Relaxed point defects in ZrTi5C3 (C2/m)

Each is one defect in a periodic cell, named by the atoms that it adds and removes. Nearby atoms may have rearranged, and its site needn't be the most stable one. Unless it was free, the lattice is the bulk crystal's, which may come from another functional.

One Zr vacancy (C24Ti40Zr7), relaxed in r2SCAN:
71
Lattice="3.5027 7.0667 -7.223 -7.0055 0 14.446 2.7586 0 14.4491" pbc="T T T"
Ti 2.806 5.639 -2.441
Ti 0.016 4.941 -0.005
C 1.006 3.498 1.229
Ti 2.13 4.945 2.353
Ti -0.617 3.662 2.674
C -1.64 0 3.559
Ti -0.696 1.427 4.782
Ti 4.146 4.947 4.844
C -0.82 3.553 4.851
Ti -0.764 5.665 4.899
Zr 1.426 3.569 5.026
C 0.334 0 5.972
Ti -0.819 3.547 7.016
C -3.489 0 7.197
Ti 1.375 1.413 7.206
Ti -3.487 2.125 7.218
C 1.38 3.539 7.231
Ti 1.394 5.667 7.234
Ti -1.314 0 7.441
Ti 3.574 3.526 7.457
C -2.497 3.569 8.452
Zr -3.561 0 9.426
Zr 1.334 3.571 9.435
C -1.314 0 9.614
Ti -1.372 2.122 9.576
C 3.574 3.531 9.632
Ti -1.428 4.974 9.636
Ti 3.65 5.655 9.56
Ti 0.762 0 9.862
Ti -4.119 3.404 9.897
C -0.375 3.542 10.834
Ti -1.52 0 11.808
Ti 3.372 3.538 11.807
C 0.566 0 12.021
Ti -4.267 1.402 12.122
Ti 0.644 2.12 12.067
C -4.323 3.514 12.074
Ti 0.633 4.948 12.093
Zr -2.077 3.497 12.249
C -3.189 0 13.294
C 1.721 3.531 13.253
Ti 0.551 0 14.172
Ti -4.322 3.52 14.239
Ti -2.128 5.654 14.429
C 2.707 0 14.536
Ti -2.108 1.399 14.457
Ti 2.713 2.1 14.486
C -2.123 3.527 14.454
Ti 0.071 3.54 14.68
Ti -4.921 0 14.765
C -1.015 0 15.666
Zr -2.168 3.495 16.658
Ti 0.147 1.412 16.783
Ti -0.032 5.654 16.83
C -4.765 0 16.857
Ti -4.931 2.093 16.859
C 0.071 3.536 16.855
Ti -2.693 0 17.104
C -3.878 3.524 18.057
Ti -4.991 0 19.005
Ti -0.131 3.529 19.03
C -2.908 0 19.267
Ti -2.87 2.118 19.316
Zr -0.658 0 19.432
C -1.781 3.536 20.476
Ti -2.924 0 21.436
Ti -0.79 4.967 21.709
C -4.592 0 22.854
Ti -3.535 1.412 24.053
C -2.505 0 25.298
Zr -4.205 0 26.709
